Relaxed crystal structures

MoAs2Te2 (P3m1), relaxed in r2SCAN+rVV10:
{"group": "P3m1", "cell": {"a": 3.564, "c": 11.745}, "sites": [["Mo", "1b", "1/3", "2/3", 0], ["Te", "1a", 0, 0, 0.1522], ["Te", "1a", 0, 0, 0.848], ["As", "1b", "1/3", "2/3", 0.4355], ["As", "1c", "2/3", "1/3", 0.5522]]}

WAs2Te2 (P3m1), relaxed in r2SCAN+rVV10:
{"group": "P3m1", "cell": {"a": 3.56, "c": 11.819}, "sites": [["W", "1b", "1/3", "2/3", 0], ["Te", "1a", 0, 0, 0.1516], ["Te", "1a", 0, 0, 0.8485], ["As", "1b", "1/3", "2/3", 0.435], ["As", "1c", "2/3", "1/3", 0.551]]}

Li2SnTe2 (P-3m1), relaxed in r2SCAN+rVV10:
{"group": "P-3m1", "cell": {"a": 4.569, "c": 7.416}, "sites": [["Sn", "1a", 0, 0, 0], ["Te", "2d", "1/3", "2/3", 0.2484], ["Li", "2d", "1/3", "2/3", 0.627]]}

Li2GeTe2 (P-3m1), relaxed in r2SCAN+rVV10:
{"group": "P-3m1", "cell": {"a": 4.43, "c": 7.155}, "sites": [["Ge", "1a", 0, 0, 0], ["Te", "2d", "1/3", "2/3", 0.2325], ["Li", "2d", "1/3", "2/3", 0.6251]]}

Li2GeTe2 (P-3m1), relaxed in r2SCAN+rVV10:
{"group": "P-3m1", "cell": {"a": 4.409, "c": 14.302}, "sites": [["Te", "1a", 0, 0, 0], ["Ge", "2d", "2/3", "1/3", 0.1142], ["Te", "2d", "1/3", "2/3", 0.2325], ["Li", "2c", 0, 0, 0.3045], ["Li", "2d", "1/3", "2/3", 0.4302], ["Te", "1b", 0, 0, 0.5]]}

Li2SnTe2 (P-3m1), relaxed in r2SCAN+rVV10:
{"group": "P-3m1", "cell": {"a": 4.552, "c": 14.805}, "sites": [["Te", "1a", 0, 0, 0], ["Sn", "2d", "2/3", "1/3", 0.121], ["Te", "2d", "1/3", "2/3", 0.2465], ["Li", "2c", 0, 0, 0.3104], ["Li", "2d", "1/3", "2/3", 0.4365], ["Te", "1b", 0, 0, 0.5]]}

Cu2GeTe2 (P-3m1), relaxed in r2SCAN:
{"group": "P-3m1", "cell": {"a": 4.219, "c": 7.15}, "sites": [["Ge", "1a", 0, 0, 0], ["Te", "2d", "1/3", "2/3", 0.239], ["Cu", "2d", "1/3", "2/3", 0.5975]]}

GeAs2Te2 (C2/m), relaxed in r2SCAN+rVV10:
{"group": "C2/m", "cell": {"a": 14.053, "b": 3.854, "c": 11.639, "beta": 109.93}, "sites": [["Ge", "4i", 0.2771, 0, 0.2708], ["Te", "4i", 0.8454, 0, 0.4246], ["As", "4i", 0.0948, 0, 0.1525], ["As", "4i", 0.5461, 0, 0.263], ["Te", "4i", 0.3612, 0, 0.1038]]}

Li2GeTe2 (Pmn21), relaxed in r2SCAN+rVV10:
{"group": "Pmn2_1", "cell": {"a": 4.234, "b": 12.982, "c": 4.311}, "sites": [["Li", "2a", 0, 0.0007, 0], ["Te", "2a", 0, 0.1349, 0.4987], ["Li", "2a", 0, 0.822, 0.5186], ["Te", "2a", 0, 0.609, 0.4305], ["Ge", "2a", 0, 0.3902, 0.5024]]}

Li2GeTe2 (Cm), no spin, relaxed in r2SCAN+rVV10:
{"group": "Cm", "cell": {"a": 7.868, "b": 4.396, "c": 14.25, "beta": 89.41}, "sites": [["Te", "2a", 0, 0, 0], ["Ge", "2a", 0.7108, 0, 0.1146], ["Ge", "2a", 0.3779, 0, 0.8859], ["Te", "2a", 0.3174, 0, 0.2344], ["Te", "2a", 0.6569, 0, 0.765], ["Li", "2a", -0.0048, 0, 0.3036], ["Li", "2a", -0.0078, 0, 0.6975], ["Li", "2a", 0.3073, 0, 0.4327], ["Li", "2a", 0.6437, 0, 0.5683], ["Te", "2a", -0.0249, 0, 0.5]]}
